Relaxed structures: Fm-3m Au(111) on Pnma SnSe(100)

16 cells of Au(111) on 6 of SnSe(100), with [2-1-1] along [012]; the film is strained by +0.2% and −3.1% in the plane and +2.0% along its normal. The learned potential PET-MAD placed the film on the substrate, for up to three pairs of terminations. DFT then relaxed up to 6 Å on each side of the interface, with the rest of the substrate held and the rest of the film rigid, and the same atoms of each slab alone.

The slab of Pnma SnSe(100) alone (48 Se and 48 Sn atoms), relaxed in r2SCAN+rVV10:
96
Lattice="4.1122 9.2161 0 -12.3366 0 0 0 0 33.6" pbc="T T F"
Sn -9.268 4.126 6.639
Sn -5.156 4.126 6.639
Sn -1.044 4.126 6.639
Sn -5.156 8.734 6.639
Sn -1.044 8.734 6.639
Sn 3.068 8.734 6.639
Se -7.212 2.27 6.944
Se -3.1 2.27 6.944
Se 1.012 2.27 6.944
Se -7.212 6.878 6.944
Se -3.1 6.878 6.944
Se 1.012 6.878 6.944
Se -9.27 4.575 9.341
Se -5.158 4.575 9.341
Se -1.045 4.575 9.341
Se -5.158 9.184 9.341
Se -1.045 9.184 9.341
Se 3.067 9.184 9.341
Sn -11.327 1.81 9.643
Sn -7.215 1.81 9.643
Sn -3.103 1.81 9.643
Sn -7.215 6.418 9.643
Sn -3.103 6.418 9.643
Sn 1.01 6.418 9.643
Sn -9.252 2.869 12.403
Sn -5.14 2.869 12.403
Sn -1.028 2.869 12.403
Sn -5.14 7.477 12.403
Sn -1.028 7.477 12.403
Sn 3.084 7.477 12.403
Se -11.309 0.089 12.738
Se -7.196 0.089 12.738
Se -3.084 0.089 12.738
Se -7.196 4.697 12.738
Se -3.084 4.697 12.738
Se 1.028 4.697 12.738
Se -9.252 2.393 15.128
Se -5.14 2.393 15.128
Se -1.028 2.393 15.128
Se -5.14 7.001 15.128
Se -1.028 7.001 15.128
Se 3.084 7.001 15.128
Sn -11.309 0.565 15.463
Sn -7.196 0.565 15.463
Sn -3.084 0.565 15.463
Sn -7.196 5.173 15.463
Sn -3.084 5.173 15.463
Sn 1.028 5.173 15.463
Sn -9.252 4.043 18.146
Sn -5.14 4.043 18.146
Sn -1.028 4.043 18.146
Sn -5.14 8.651 18.146
Sn -1.028 8.651 18.146
Sn 3.084 8.651 18.146
Se -11.309 2.216 18.481
Se -7.196 2.216 18.481
Se -3.084 2.216 18.481
Se -7.196 6.824 18.481
Se -3.084 6.824 18.481
Se 1.028 6.824 18.481
Se -9.252 4.519 20.871
Se -5.14 4.519 20.871
Se -1.028 4.519 20.871
Se -5.14 9.128 20.871
Se -1.028 9.128 20.871
Se 3.084 9.128 20.871
Sn -11.309 1.739 21.206
Sn -7.196 1.739 21.206
Sn -3.084 1.739 21.206
Sn -7.196 6.347 21.206
Sn -3.084 6.347 21.206
Sn 1.028 6.347 21.206
Sn -9.243 2.793 23.945
Sn -5.13 2.793 23.945
Sn -1.018 2.794 23.946
Sn -5.131 7.402 23.945
Sn -1.018 7.402 23.945
Sn 3.094 7.401 23.945
Se -11.303 0.033 24.252
Se -7.19 0.033 24.251
Se -3.077 0.033 24.253
Se -7.19 4.641 24.252
Se -3.078 4.641 24.253
Se 1.034 4.641 24.252
Se -9.245 2.334 26.645
Se -5.134 2.334 26.645
Se -1.02 2.334 26.645
Se -5.133 6.942 26.645
Se -1.021 6.942 26.645
Se 3.091 6.943 26.645
Sn -11.299 0.483 26.931
Sn -7.188 0.483 26.931
Sn -3.075 0.484 26.931
Sn -7.188 5.091 26.93
Sn -3.075 5.091 26.932
Sn 1.037 5.091 26.931
